Relaxed surfaces of InTlO2 (R-3m)

Miller indices refer to the conventional cell with roughly a = 3.3 Å, c = 19.1 Å. A slab's termination, or an adsorbate's site, needn't be the most stable one. Unless it was free, the lattice is the bulk crystal's, which may come from another functional.

A (10-17) slab (14 In, 28 O and 14 Tl atoms), relaxed in r2SCAN with the first 22 atoms held:
56
Lattice="6.6566 0 0 -1.6641 9.3161 0 0 0 28.3615" pbc="T T F"
O 1.664 8.693 12.053
O 4.992 8.693 12.053
In 0 7.235 12.186
In 3.328 7.235 12.186
O 1.664 5.777 12.319
O 4.992 5.777 12.319
Tl 0 3.618 13.184
Tl 3.328 3.618 13.184
O 1.664 1.458 14.048
O 4.992 1.458 14.048
In 0 0 14.181
In 3.328 0 14.181
O 0 7.858 14.314
O 3.328 7.858 14.314
Tl 1.664 5.698 15.178
Tl 4.992 5.698 15.178
O 0 3.539 16.042
O 3.328 3.539 16.042
In 1.664 2.081 16.175
In 4.992 2.081 16.175
O 0 0.623 16.308
O 3.328 0.623 16.308
Tl 0.028 6.111 7.114
Tl 3.334 0.044 7.668
O 5.111 4.543 8.121
O 1.549 4.558 8.097
O 1.786 1.8 8.19
O 4.873 1.796 8.178
In 3.331 3.291 8.297
In -0.002 2.956 8.424
Tl 4.869 8.256 9.092
O -0.057 6.633 10.032
O 3.387 6.649 10.088
In 1.661 5.258 10.194
In 5.009 5.121 10.264
O 0.035 3.701 10.441
O 3.296 3.792 10.371
Tl 1.701 1.332 11.052
Tl 4.957 1.252 11.185
Tl 3.364 8.064 17.177
Tl -0.036 7.984 17.309
O 1.629 5.615 17.921
O 5.024 5.524 17.991
In 3.312 4.195 18.098
In 0.003 4.058 18.167
O 1.722 2.683 18.33
O 4.934 2.667 18.274
Tl 3.452 1.061 19.27
In 1.666 6.36 19.937
In 4.99 6.025 20.065
O 3.21 4.773 20.241
O -0.121 7.516 20.171
O 3.448 7.52 20.184
O 0.115 4.758 20.265
Tl 4.986 9.272 20.694
Tl 1.636 3.205 21.248

A (10-17) slab (7 In, 14 O and 7 Tl atoms), relaxed in r2SCAN with the first 12 atoms held:
28
Lattice="3.3283 0 0 -1.6641 9.3161 0 0 0 27.4972" pbc="T T F"
Tl 1.664 1.537 11.189
O 1.664 8.693 12.053
In 0 7.235 12.186
O 1.664 5.777 12.319
Tl 0 3.618 13.184
O 1.664 1.458 14.048
In 0 0 14.181
O 0 7.858 14.314
Tl 1.664 5.698 15.178
O 0 3.539 16.042
In 1.664 2.081 16.175
O 0 0.623 16.308
Tl 0 6.286 7.266
O 1.664 4.603 8.015
O 1.664 1.764 8.245
In 0 3.012 8.317
Tl 1.664 8.724 9.186
O 0 6.654 9.941
In 1.664 5.181 10.245
O 0 3.782 10.296
Tl 0 7.969 17.213
O 1.664 5.591 17.734
In 0 4.154 18.163
O 1.664 2.668 18.289
Tl 0 0.994 19.744
O 0 7.875 19.684
In 1.664 6.433 19.784
O 0 5.117 20.075

A (0001) slab (4 In, 8 O and 4 Tl atoms), relaxed in r2SCAN with the first 6 atoms held:
16
Lattice="3.3283 0 0 0 5.7648 0 0 0 27.2927" pbc="T T F"
O 0 0 11.528
O 1.664 2.882 11.528
Tl 0 1.922 13.646
Tl 1.664 4.804 13.646
O 1.664 0.961 15.765
O 0 3.843 15.765
Tl 0 0.216 7.564
O 1.664 4.875 9.282
O 0 1.865 9.353
In 0 3.825 10.359
In 1.664 0.975 10.484
In 0 5.75 16.809
In 1.664 2.901 16.934
O 1.664 4.86 17.94
O 0 1.851 18.01
Tl 1.664 0.745 19.728
